Relaxed structures from a DFT study of these cases:
- the reaction Hf(hfac)2* + F* + Hhfac(g) → Hf(hfac)3* + HF(g) at a top Hf atom (originally bonded to 6 F) on HfF4(100)
- a top Hf atom (originally bonded to 6 F) carrying 2 hfac (the surface has 2 F fewer) on HfF4(100)
- the reaction Hf(hfac)3* + F* → Hf vacancy + HfF(hfac)3(g) at a top Hf atom (originally bonded to 6 F) on HfF4(100)
- the reaction Hf* + 4 F* → Hf vacancy + HfF4(g) at a top Hf atom (originally bonded to 6 F) on HfF4(100)
- a top Hf atom (originally bonded to 6 F) carrying 3 hfac (the surface has 3 F fewer) on HfF4(100)
- the reaction Hf* + 4 F* + 3 Hhfac(g) → Hf vacancy + HfF(hfac)3(g) + 3 HF(g) at a top Hf atom (originally bonded to 6 F) on HfF4(100)
- the etch reaction HfF4(s) + 3 Hhfac(g) → HfF(hfac)3(g) + 3 HF(g) of bulk HfF4 (C2/c)

They can include metastable forms and reference structures, such as a clean host or a free molecule. Learned potentials proposed many of the starting structures, and made any amorphous part.

A slab (C15F143H3Hf32O6), relaxed in r2SCAN+rVV10 with the first 54 atoms held:
199
Lattice="12.5099 0 0 -3.1301 12.1119 0 0 0 32.5" pbc="T T F"
F 6.862 3.337 6
F -0.847 4.198 6.009
F -0.958 9.393 6
F 3.844 10.254 6.009
F 12.185 1.041 6.611
F 3.534 3.062 6.595
F 4.365 7.097 6.611
F 8.224 9.118 6.595
F 9.27 5.714 6.898
F 1.45 11.769 6.898
F 7.005 0.626 7.086
F -0.815 6.682 7.086
F 9.272 3.13 7.294
F 1.452 9.186 7.294
Hf 7.364 2.529 7.61
Hf 10.753 4.718 7.566
Hf -0.456 8.585 7.61
Hf 2.933 10.774 7.566
F 1.586 2.205 8.095
F 6.276 8.261 8.095
F 4.196 5.037 8.199
F 8.885 11.093 8.199
F 5.468 2.561 8.308
F 10.158 8.617 8.308
F 11.482 2.902 8.389
F 3.661 8.958 8.389
Hf -0.117 1.059 8.47
Hf 3.429 3.119 8.461
Hf 4.573 7.115 8.47
Hf 8.118 9.175 8.461
F 7.421 4.031 8.985
F -0.319 5.206 9.028
F -0.399 10.087 8.985
F 4.371 11.262 9.028
F 1.973 4.347 9.243
F 6.662 10.404 9.243
F 10.512 0.708 9.254
F 3.602 1.217 9.28
F 8.157 1.512 9.276
F 6.129 6.044 9.302
F 2.691 6.764 9.254
F 8.292 7.274 9.28
F 0.337 7.568 9.277
F -1.691 12.1 9.302
F 9.638 5.04 9.384
F 1.818 11.096 9.384
F 0.243 1.979 10.409
F 4.248 3.604 10.396
Hf 7.881 5.522 10.368
Hf 1.084 5.927 10.354
F 4.932 8.034 10.41
F 8.938 9.661 10.396
Hf 0.06 11.578 10.368
Hf 5.774 11.983 10.354
F 7.16 0.299 11.408
F 8.646 3.9 11.442
F 0.604 4.205 11.449
F 6.282 4.603 11.423
F 2.77 5.401 11.427
F -0.642 6.365 11.447
F -1.53 10.649 11.396
F 7.456 11.45 11.428
F 4.677 0.383 11.495
F 2.291 0.929 11.504
F 9.443 1.509 11.514
F 9.355 6.451 11.5
F 6.975 6.976 11.52
F 1.631 7.583 11.51
F 0.849 9.967 11.466
F 5.296 10.253 11.466
F 0 0.384 12.33
Hf 0.912 2.282 12.332
Hf 4.384 4.424 12.319
F 4.685 6.443 12.341
Hf 5.607 8.321 12.34
Hf 9.077 10.48 12.301
F 2.783 3.089 12.358
F 7.476 9.131 12.362
F 5.173 2.568 12.739
F 11.428 2.56 12.717
F 9.863 8.619 12.714
F 3.615 8.617 12.766
F 10.354 4.75 12.99
Hf 5.972 0.701 13.101
F 7.555 2.062 13.085
Hf 9.427 2.881 13.105
Hf 10.64 6.766 13.136
F -0.26 8.104 13.124
Hf 1.609 8.919 13.124
F 2.535 10.793 13.087
F 0.905 3.652 13.946
F 5.671 4.77 13.949
F -2.109 10.802 13.875
F 4.494 11.824 13.948
F 4.044 0.519 13.954
F 9.724 1 14.044
F 1.635 1.232 13.972
F 8.076 4.193 14.002
F 3.179 4.881 14.002
F 8.733 6.547 13.998
F 1.906 7.019 14.003
F 6.288 7.252 14.034
F 5.621 9.647 13.968
F 0.272 10.244 13.985
F 7.872 10.922 13.996
F -0.291 5.789 14.083
F 6.116 1.422 15.034
F 10.218 3.279 14.979
Hf -0.669 11.749 15.048
Hf 1.462 5.289 15.118
Hf 7.13 5.685 15.126
F -1.778 7.601 15.064
F 2.301 9.248 15.102
Hf 6.145 11.314 15.086
F 0.682 0.017 15.994
F -1.081 9.985 16.145
F 8.337 0.688 16.216
F 2.255 3.688 16.16
F 6.727 3.884 16.153
F 8.856 5.172 16.22
F 0.558 6.935 16.181
F 6.877 9.737 16.247
F 4.45 10.419 16.169
F 1.106 11.294 16.152
F 2.876 1.212 16.26
F -0.094 4.461 16.278
F 5.412 6.014 16.317
F 7.64 7.285 16.286
F 2.848 6.091 16.423
F 7.536 12.106 16.353
Hf 6.928 1.997 16.936
Hf 10.476 4.088 16.929
F 11.34 2.257 17.044
Hf -0.924 8.089 16.968
Hf 2.593 10.183 16.985
F 4.93 2.416 17.055
F 8.796 2.881 17.182
F 10.852 6.145 17.208
F 6.192 0.089 17.345
F 3.317 8.289 17.312
F 9.613 8.596 17.311
F 0.882 9.121 17.413
F 5.698 7.997 17.728
Hf 12.161 0.415 17.814
Hf 3.015 2.595 17.816
F 1.065 1.97 17.872
F 3.944 4.472 17.938
Hf 7.624 8.669 17.898
Hf 4.198 6.539 18.022
F 8.287 10.585 18.148
F -1.956 11.623 18.545
F 6.945 2.258 18.807
F 10.526 4.082 18.817
F -0.831 7.914 18.846
F 3.584 1.135 18.865
O 8.23 6.92 18.89
O 5.825 5.666 19.013
O 2.919 10.283 18.972
O 2.411 6.238 19.185
F 11.227 0.928 19.381
O 2.211 3.502 19.488
F 6.968 9.091 19.649
O 4.381 7.79 19.827
C 6.381 4.985 19.918
C 8.451 6.194 19.892
F 4.856 3.155 20.142
F 1.409 8.55 20.106
C 1.648 6.192 20.195
C 3.161 10.495 20.204
C 7.713 5.078 20.281
F 5.731 0.658 20.444
C 1.485 3.778 20.466
F 10.701 6.001 20.613
F 0.997 11.307 20.59
F 9.766 7.965 20.726
C 4.651 8.592 20.739
F 1.222 1.446 20.79
C 5.431 4.161 20.809
C 1.122 5.068 20.821
C 9.566 6.658 20.854
C 1.331 7.511 20.924
C 2.272 11.554 20.875
C 4.091 9.858 20.982
H 8.067 4.491 21.113
F 4.437 4.972 21.232
C 1.061 2.618 21.387
F 6.357 7.121 21.545
F 0.139 7.517 21.512
H 0.471 5.211 21.668
F -0.21 2.751 21.773
F 6.037 3.652 21.876
F 2.251 7.669 21.904
C 5.537 8.105 21.913
H 4.276 10.277 21.959
F 9.223 6.413 22.129
F 2.409 11.542 22.21
F 6.272 9.094 22.42
F 1.836 2.642 22.488
F 4.752 7.63 22.894

A slab (C15F143H3Hf32O6), relaxed in r2SCAN+rVV10 with the first 54 atoms held:
199
Lattice="12.5099 0 0 -3.1301 12.1119 0 0 0 32.5" pbc="T T F"
F 6.862 3.337 6
F -0.847 4.198 6.009
F -0.958 9.393 6
F 3.844 10.254 6.009
F 12.185 1.041 6.611
F 3.534 3.062 6.595
F 4.365 7.097 6.611
F 8.224 9.118 6.595
F 9.27 5.714 6.898
F 1.45 11.769 6.898
F 7.005 0.626 7.086
F -0.815 6.682 7.086
F 9.272 3.13 7.294
F 1.452 9.186 7.294
Hf 7.364 2.529 7.61
Hf 10.753 4.718 7.566
Hf -0.456 8.585 7.61
Hf 2.933 10.774 7.566
F 1.586 2.205 8.095
F 6.276 8.261 8.095
F 4.196 5.037 8.199
F 8.885 11.093 8.199
F 5.468 2.561 8.308
F 10.158 8.617 8.308
F 11.482 2.902 8.389
F 3.661 8.958 8.389
Hf -0.117 1.059 8.47
Hf 3.429 3.119 8.461
Hf 4.573 7.115 8.47
Hf 8.118 9.175 8.461
F 7.421 4.031 8.985
F -0.319 5.206 9.028
F -0.399 10.087 8.985
F 4.371 11.262 9.028
F 1.973 4.347 9.243
F 6.662 10.404 9.243
F 10.512 0.708 9.254
F 3.602 1.217 9.28
F 8.157 1.512 9.276
F 6.129 6.044 9.302
F 2.691 6.764 9.254
F 8.292 7.274 9.28
F 0.337 7.568 9.277
F -1.691 12.1 9.302
F 9.638 5.04 9.384
F 1.818 11.096 9.384
F 0.243 1.979 10.409
F 4.248 3.604 10.396
Hf 7.881 5.522 10.368
Hf 1.084 5.927 10.354
F 4.932 8.034 10.41
F 8.938 9.661 10.396
Hf 0.06 11.578 10.368
Hf 5.774 11.983 10.354
F 7.151 0.294 11.41
F 8.656 3.906 11.449
F 0.607 4.2 11.449
F 6.284 4.605 11.428
F 2.77 5.403 11.434
F -0.652 6.353 11.432
F -1.528 10.651 11.405
F 7.479 11.46 11.404
F 4.671 0.393 11.495
F 2.29 0.92 11.521
F 9.428 1.507 11.525
F 9.354 6.441 11.504
F 6.98 6.981 11.52
F 1.633 7.583 11.492
F 0.846 9.973 11.462
F 5.311 10.256 11.452
Hf 0.91 2.286 12.345
F 2.783 3.082 12.35
Hf 4.382 4.426 12.324
Hf 5.612 8.316 12.333
Hf 9.084 10.484 12.298
F 0.016 0.392 12.353
F 4.687 6.444 12.352
F 7.479 9.139 12.377
F 5.163 2.571 12.747
F 11.416 2.568 12.721
F 3.611 8.631 12.707
F 9.865 8.628 12.715
Hf 5.96 0.708 13.097
F 7.542 2.06 13.088
Hf 9.412 2.891 13.121
F 10.342 4.751 13.054
Hf 10.639 6.766 13.135
F -0.257 8.112 13.077
Hf 1.614 8.906 13.104
F 2.506 10.801 13.087
F 0.912 3.639 13.946
F 5.584 9.671 13.913
F -2.104 10.808 13.91
F 7.871 11.005 13.937
F 4.459 11.825 13.938
F 4.028 0.518 13.966
F 9.71 0.999 14.029
F 1.643 1.229 14.028
F 8.056 4.191 14.008
F 3.181 4.849 14.012
F 5.664 4.77 13.962
F -0.247 5.811 14.022
F 8.72 6.574 14.006
F 1.932 7.017 13.987
F 0.269 10.208 14.017
F 6.277 7.27 14.055
F 6.085 1.43 15.04
F 10.203 3.217 15.028
F -1.735 7.602 15.036
Hf 6.124 11.316 15.028
Hf 1.48 5.302 15.132
F 2.368 9.218 15.055
Hf -0.637 11.733 15.058
Hf 7.095 5.699 15.169
F 7.08 9.736 15.945
F 8.898 5.162 16.129
F 4.552 10.396 16.147
F 1.164 11.232 16.125
F -2.422 12.107 16.075
F 8.335 0.733 16.155
F 2.165 3.6 16.19
F 6.756 3.852 16.199
F -0.153 4.487 16.183
F 0.547 6.935 16.162
F -1.065 10.018 16.226
F 2.905 1.115 16.418
F 2.827 5.992 16.448
F 5.402 5.98 16.353
F 7.618 7.235 16.383
F 7.47 12.105 16.402
Hf 6.916 1.965 16.949
Hf 10.472 4.12 16.935
Hf 2.674 10.081 16.943
F 11.552 2.266 16.973
Hf -0.938 8.084 16.962
F 4.89 2.333 17.125
F 9.581 8.489 17.136
F 10.862 6.142 17.236
F 3.447 8.221 17.231
F 6.23 0.021 17.31
F 8.854 2.86 17.296
F 0.933 9.072 17.393
Hf 12.037 0.466 17.742
F 5.774 7.949 17.816
Hf 7.596 8.857 17.79
Hf 2.967 2.638 17.861
F 3.957 4.441 18.001
F 8.968 10.613 18.094
F 1.314 1.242 18.258
Hf 4.254 6.498 18.261
F 6.512 10.3 18.488
F 11.001 3.983 18.745
F 8.722 5.328 18.651
F 6.879 2.154 18.821
O 6.189 5.736 18.849
F -0.954 8.039 18.85
O 3.048 10.181 18.914
O 1.574 3.726 18.955
O 2.162 6.655 18.962
F 11.119 0.796 19.345
F 8.109 8.074 19.432
F 3.702 2.077 19.504
F 1.13 11.664 19.734
C 6.676 5.068 19.808
O 4.444 7.99 19.824
C 8.208 4.96 19.851
C 1.37 6.517 19.932
C 1.003 4.073 20.028
F 8.612 3.725 20.127
F 1.146 8.893 20.142
C 3.141 10.52 20.13
O 3.941 5.507 20.27
C 0.77 5.369 20.438
C 2.13 11.572 20.617
F 5.838 0.651 20.76
F 1.064 1.802 20.777
F 8.713 5.773 20.775
C 1.097 7.752 20.824
C 4.631 8.733 20.806
C 5.998 4.509 20.869
F 11.695 2.866 20.995
C 0.511 2.988 21.03
C 4.659 4.829 21.044
C 4.02 9.974 21.035
H 0.165 5.491 21.324
F 6.513 7.461 21.492
F -0.073 7.696 21.456
H 6.531 3.941 21.615
F 2.062 7.795 21.771
F 1.613 11.219 21.8
C 5.492 8.172 21.957
H 4.111 10.424 22.013
F 3.54 3.081 22.155
F 0.839 3.34 22.282
C 3.985 4.334 22.336
F 2.958 5.107 22.678
F 4.734 7.361 22.721
F 5.971 9.142 22.739
F 4.853 4.313 23.357

A slab (C15F143H3Hf32O6), relaxed in r2SCAN+rVV10 with the first 54 atoms held:
199
Lattice="12.5099 0 0 -3.1301 12.1119 0 0 0 32.5" pbc="T T F"
F 6.862 3.337 6
F -0.847 4.198 6.009
F -0.958 9.393 6
F 3.844 10.254 6.009
F 12.185 1.041 6.611
F 3.534 3.062 6.595
F 4.365 7.097 6.611
F 8.224 9.118 6.595
F 9.27 5.714 6.898
F 1.45 11.769 6.898
F 7.005 0.626 7.086
F -0.815 6.682 7.086
F 9.272 3.13 7.294
F 1.452 9.186 7.294
Hf 7.364 2.529 7.61
Hf 10.753 4.718 7.566
Hf -0.456 8.585 7.61
Hf 2.933 10.774 7.566
F 1.586 2.205 8.095
F 6.276 8.261 8.095
F 4.196 5.037 8.199
F 8.885 11.093 8.199
F 5.468 2.561 8.308
F 10.158 8.617 8.308
F 11.482 2.902 8.389
F 3.661 8.958 8.389
Hf -0.117 1.059 8.47
Hf 3.429 3.119 8.461
Hf 4.573 7.115 8.47
Hf 8.118 9.175 8.461
F 7.421 4.031 8.985
F -0.319 5.206 9.028
F -0.399 10.087 8.985
F 4.371 11.262 9.028
F 1.973 4.347 9.243
F 6.662 10.404 9.243
F 10.512 0.708 9.254
F 3.602 1.217 9.28
F 8.157 1.512 9.276
F 6.129 6.044 9.302
F 2.691 6.764 9.254
F 8.292 7.274 9.28
F 0.337 7.568 9.277
F -1.691 12.1 9.302
F 9.638 5.04 9.384
F 1.818 11.096 9.384
F 0.243 1.979 10.409
F 4.248 3.604 10.396
Hf 7.881 5.522 10.368
Hf 1.084 5.927 10.354
F 4.932 8.034 10.41
F 8.938 9.661 10.396
Hf 0.06 11.578 10.368
Hf 5.774 11.983 10.354
F 7.145 0.303 11.398
F 8.673 3.9 11.426
F 6.287 4.602 11.43
F 2.771 5.401 11.432
F -0.654 6.351 11.429
F -1.528 10.651 11.405
F 7.479 11.458 11.402
F 4.666 0.395 11.495
F 2.288 0.919 11.521
F 9.429 1.504 11.523
F 0.609 4.198 11.45
F 9.35 6.435 11.518
F 6.978 6.98 11.521
F 1.636 7.578 11.502
F 0.849 9.975 11.471
F 5.307 10.259 11.451
Hf 0.91 2.281 12.348
Hf 4.38 4.427 12.323
F 4.683 6.447 12.348
Hf 5.611 8.32 12.33
Hf 9.083 10.482 12.298
F 0.015 0.388 12.354
F 2.781 3.08 12.351
F 7.479 9.139 12.376
F 11.415 2.567 12.722
F 3.611 8.635 12.705
F 9.868 8.627 12.712
F 5.157 2.572 12.751
Hf 5.96 0.709 13.089
F 7.542 2.077 13.082
Hf 9.409 2.9 13.109
F 10.361 4.756 13.059
Hf 10.649 6.772 13.141
F -0.255 8.112 13.063
Hf 1.62 8.904 13.115
F 2.502 10.801 13.097
F 0.905 3.631 13.946
F 8.056 4.257 13.927
F 5.58 9.668 13.915
F -2.103 10.789 13.913
F 7.868 11.008 13.934
F 4.478 11.826 13.889
F 4.022 0.498 13.977
F 9.718 1.007 14.019
F 1.638 1.213 14.034
F 3.165 4.846 14.01
F 5.647 4.789 13.958
F -0.226 5.823 14.022
F 8.739 6.61 14.028
F 1.935 7.033 14.019
F 6.279 7.274 14.05
F 0.272 10.178 14.039
F 6.106 1.419 15.011
F 10.144 3.228 15.03
Hf 6.114 11.333 15.015
Hf 1.475 5.287 15.141
Hf 7.106 5.706 15.144
F -1.704 7.604 15.054
F 2.409 9.232 15.078
Hf -0.643 11.708 15.066
F 7.07 9.739 15.935
F 8.303 0.751 16.128
F 6.783 3.812 16.061
F 8.88 5.169 16.133
F 4.543 10.429 16.141
F 1.151 11.188 16.131
F -2.447 12.063 16.083
F 2.112 3.568 16.2
F -0.191 4.482 16.161
F 0.572 6.927 16.204
F -1.059 9.986 16.253
F 2.85 1.061 16.44
F 2.846 5.952 16.446
F 5.431 5.969 16.373
F 7.609 7.254 16.378
F 7.441 12.107 16.396
Hf 6.861 1.988 16.945
F 4.816 2.344 16.901
F 11.491 2.255 16.946
Hf 10.444 4.111 16.945
Hf -0.917 8.065 16.997
Hf 2.701 10.072 16.966
F 10.862 6.137 17.249
F 9.599 8.445 17.213
F 6.112 0.075 17.284
F 8.829 2.856 17.33
F 3.456 8.198 17.252
F 0.98 9.084 17.464
Hf 12.005 0.467 17.73
Hf 2.986 2.608 17.839
Hf 7.598 8.863 17.777
F 4.019 4.378 17.947
F 5.771 7.96 17.868
F 8.977 10.609 18.081
F 1.222 1.349 18.224
Hf 4.297 6.435 18.259
F 6.526 10.35 18.417
F 8.771 5.349 18.647
F 6.578 2.753 18.659
F 11.043 3.979 18.736
F 8.032 0.595 18.863
O 6.237 5.722 18.858
F -0.862 8.02 18.887
O 3.489 10.229 18.858
O 2.258 6.598 18.96
O 1.73 3.723 19.077
F 3.744 1.642 19.274
F 11.101 0.768 19.351
F 8.021 8.121 19.47
C 4.157 10.674 19.842
C 8.278 4.998 19.861
C 6.749 5.137 19.857
C 7.379 0.09 19.959
F 6.154 0.598 20.008
C 1.488 6.523 19.954
O 4.51 7.761 19.972
F 8.656 3.749 20.125
C 1.078 4.096 20.09
F 1.544 8.912 20.144
O 3.959 5.282 20.213
C 0.833 5.407 20.466
F 1.063 1.824 20.818
F 8.835 5.794 20.771
C 1.331 7.791 20.829
C 4.745 9.948 20.848
C 4.864 8.555 20.862
F 8.057 0.505 21.02
F 11.71 2.92 20.984
C 6.102 4.629 20.961
C 4.723 4.734 21.042
C 0.526 3.017 21.068
H 0.205 5.559 21.331
F 0.141 7.869 21.42
H 6.666 4.146 21.743
H 5.196 10.495 21.658
F 6.739 7.454 21.812
F 2.261 7.733 21.811
F 3.468 2.927 21.852
C 5.543 7.955 22.121
C 4.018 4.089 22.243
F 0.813 3.35 22.335
F 4.791 6.97 22.631
F 3.05 4.874 22.717
F 5.714 8.867 23.084
F 4.866 3.825 23.244

A slab (C15F143H3Hf32O6), relaxed in r2SCAN+rVV10 with the first 54 atoms held:
199
Lattice="12.5099 0 0 -3.1301 12.1119 0 0 0 32.5" pbc="T T F"
F 6.862 3.337 6
F -0.847 4.198 6.009
F -0.958 9.393 6
F 3.844 10.254 6.009
F 12.185 1.041 6.611
F 3.534 3.062 6.595
F 4.365 7.097 6.611
F 8.224 9.118 6.595
F 9.27 5.714 6.898
F 1.45 11.769 6.898
F 7.005 0.626 7.086
F -0.815 6.682 7.086
F 9.272 3.13 7.294
F 1.452 9.186 7.294
Hf 7.364 2.529 7.61
Hf 10.753 4.718 7.566
Hf -0.456 8.585 7.61
Hf 2.933 10.774 7.566
F 1.586 2.205 8.095
F 6.276 8.261 8.095
F 4.196 5.037 8.199
F 8.885 11.093 8.199
F 5.468 2.561 8.308
F 10.158 8.617 8.308
F 11.482 2.902 8.389
F 3.661 8.958 8.389
Hf -0.117 1.059 8.47
Hf 3.429 3.119 8.461
Hf 4.573 7.115 8.47
Hf 8.118 9.175 8.461
F 7.421 4.031 8.985
F -0.319 5.206 9.028
F -0.399 10.087 8.985
F 4.371 11.262 9.028
F 1.973 4.347 9.243
F 6.662 10.404 9.243
F 10.512 0.708 9.254
F 3.602 1.217 9.28
F 8.157 1.512 9.276
F 6.129 6.044 9.302
F 2.691 6.764 9.254
F 8.292 7.274 9.28
F 0.337 7.568 9.277
F -1.691 12.1 9.302
F 9.638 5.04 9.384
F 1.818 11.096 9.384
F 0.243 1.979 10.409
F 4.248 3.604 10.396
Hf 7.881 5.522 10.368
Hf 1.084 5.927 10.354
F 4.932 8.034 10.41
F 8.938 9.661 10.396
Hf 0.06 11.578 10.368
Hf 5.774 11.983 10.354
F 7.158 0.292 11.419
F 8.655 3.902 11.436
F 0.616 4.199 11.444
F 6.284 4.603 11.433
F 2.779 5.408 11.425
F -1.53 10.651 11.395
F 7.472 11.462 11.417
F 4.67 0.391 11.501
F 2.287 0.921 11.519
F 9.434 1.517 11.501
F -0.646 6.347 11.452
F 9.354 6.438 11.512
F 6.978 6.975 11.523
F 1.63 7.583 11.495
F 0.844 9.968 11.458
F 5.306 10.254 11.454
Hf 0.912 2.284 12.346
Hf 4.38 4.424 12.319
Hf 5.612 8.317 12.336
Hf 9.086 10.483 12.298
F 0.01 0.393 12.363
F 2.787 3.084 12.354
F 4.695 6.442 12.362
F 7.476 9.135 12.356
F 5.173 2.573 12.745
F 11.419 2.572 12.704
F 3.611 8.623 12.719
F 9.859 8.622 12.71
F 10.339 4.75 13.048
Hf 5.958 0.705 13.109
F 7.552 2.045 13.093
Hf 9.415 2.883 13.1
Hf 10.637 6.769 13.149
F -0.261 8.111 13.09
Hf 1.609 8.913 13.105
F 2.515 10.796 13.073
F 0.904 3.662 13.933
F 5.593 9.667 13.923
F -2.087 10.805 13.886
F 4.036 0.526 13.981
F 9.719 0.961 13.976
F 1.655 1.247 14.023
F 8.031 4.193 13.963
F 5.644 4.764 13.978
F 3.178 4.875 13.995
F 8.731 6.564 14.025
F 1.914 7.019 13.989
F 0.283 10.224 14.008
F 7.885 10.94 13.961
F 4.446 11.819 13.972
F -0.286 5.817 14.086
F 6.306 7.263 14.06
F 6.097 1.438 15.049
F 10.178 3.187 14.994
F -1.761 7.67 15.047
Hf 6.141 11.326 15.031
Hf 1.488 5.301 15.134
Hf 7.101 5.66 15.143
F 2.377 9.219 15.061
Hf -0.653 11.742 15.075
F 6.994 9.702 16.027
F -2.447 12.103 16.024
F 2.253 3.615 16.122
F 8.886 5.09 16.108
F 1.183 11.23 16.115
F 8.359 0.745 16.172
F 6.721 3.856 16.192
F -0.095 4.458 16.226
F 0.573 6.948 16.168
F -1.035 9.999 16.187
F 4.556 10.413 16.179
F 7.53 12.084 16.323
F 5.461 6.075 16.372
F 7.73 7.188 16.393
F 2.914 1.074 16.462
F 2.831 5.999 16.473
Hf 10.499 4.063 16.925
Hf 2.668 10.098 16.937
Hf 6.913 1.972 16.961
F 11.434 2.232 16.99
Hf -0.903 8.084 16.957
F 4.889 2.336 17.119
F 10.832 6.158 17.112
F 3.435 8.223 17.231
F 6.236 0.024 17.329
F 8.817 2.888 17.323
F 9.611 8.667 17.25
F 0.935 9.079 17.417
Hf 7.642 8.701 17.744
Hf 12.073 0.351 17.816
Hf 2.955 2.666 17.843
F 5.746 8.166 17.844
F 1.147 1.67 18.029
F 4.016 4.475 17.993
Hf 4.187 6.519 18.289
F 7.795 10.618 18.283
F -2.261 11.266 18.548
F 10.988 4.096 18.747
F 8.713 5.505 18.652
F 6.862 2.158 18.833
F -0.932 7.914 18.836
O 6.167 5.887 18.866
O 3.104 10.157 18.912
O 1.713 3.907 18.991
O 2.16 6.736 19.008
F 11.099 0.935 19.327
F 3.659 2.035 19.475
F 7.956 8.142 19.515
F 1.16 11.657 19.641
C 8.199 5.09 19.834
C 6.667 5.181 19.795
O 4.467 7.981 19.883
C 1.044 4.163 20.021
C 1.338 6.592 19.964
F 8.605 3.846 20.06
F 1.084 8.963 20.147
C 3.145 10.511 20.127
O 3.91 5.504 20.281
C 0.729 5.445 20.442
F 1.05 1.845 20.631
C 2.117 11.568 20.566
F 5.83 0.643 20.725
C 6.005 4.558 20.827
F 8.7 5.867 20.793
C 1.044 7.827 20.84
C 4.604 8.727 20.873
C 0.556 3.031 20.97
F 11.736 2.971 20.988
C 4.66 4.836 21.032
C 3.997 9.976 21.067
H 0.068 5.545 21.289
H 6.559 3.975 21.547
F -0.127 7.763 21.466
F 6.467 7.478 21.654
F 1.554 11.228 21.731
F 2.003 7.89 21.793
H 4.049 10.431 22.045
C 5.404 8.161 22.068
F 3.648 3.036 22.163
F 0.951 3.302 22.225
C 4.03 4.309 22.333
F 2.973 5.034 22.688
F 4.619 7.322 22.769
F 5.816 9.126 22.892
F 4.915 4.337 23.34
